Relaxed point defects in HgSrO2 (R-3m)

Each is one defect in a periodic cell, named by the atoms that it adds and removes. Nearby atoms may have rearranged, and its site needn't be the most stable one. Unless it was free, the lattice is the bulk crystal's, which may come from another functional.

Na in place of one Sr atom (Hg12NaO24Sr11, charge +1), loosely relaxed in r2SCAN:
48
Lattice="-7.6668 2.2132 -6.3532 -1.9167 -7.7463 -6.3532 -9.5835 1.1066 6.3532" pbc="T T T"
Hg -9.653 -5.497 -12.601
O -9.632 -5.549 -10.618
Sr -9.603 -3.284 -9.53
O -11.629 -4.357 -8.388
O -7.627 -4.391 -8.443
O -9.579 -1.101 -8.222
Hg -16.015 -4.564 -6.898
Hg -7.66 -4.352 -6.461
Hg -13.372 -1.252 -6.451
Hg -11.568 -4.388 -6.406
Hg -5.706 -1.191 -6.319
Hg -9.552 -1.086 -6.236
O -15.688 -4.435 -4.943
O -7.706 -4.391 -4.483
O -3.84 -4.431 -4.486
O -13.361 -1.229 -4.472
O -11.533 -4.446 -4.436
O -11.464 2.066 -4.395
O -9.517 -1.072 -4.253
O -5.772 -1.135 -4.334
Sr -5.768 -5.56 -3.424
Sr -15.358 -2.272 -3.361
Sr -13.336 -5.589 -3.207
Na -9.8 -5.178 -3.164
Sr -11.441 -2.317 -3.178
Sr -7.66 -2.319 -3.152
Sr -3.813 -2.25 -3.178
Sr -13.224 0.773 -3.178
Sr -5.75 1.104 -3.175
Sr -9.518 1.097 -2.993
O -8.173 -6.787 -2.697
O -5.742 -3.465 -2.07
O -13.481 -3.358 -2.102
O -15.225 -0.102 -1.958
O -3.799 0.004 -2.019
O -9.552 -3.298 -1.916
O -11.422 -0.109 -1.884
O -7.484 0.313 -1.404
Hg -13.451 -3.337 -0.119
Hg -3.782 -0.083 -0.035
Hg -9.582 -3.238 0.054
Hg -11.397 -0.113 0.095
Hg -7.204 0.53 0.552
O -9.578 -3.171 2.035
O -11.38 -0.079 2.068
O -7.285 0.365 2.703
Sr -9.554 -1.102 3.424
O -9.601 1.162 4.481
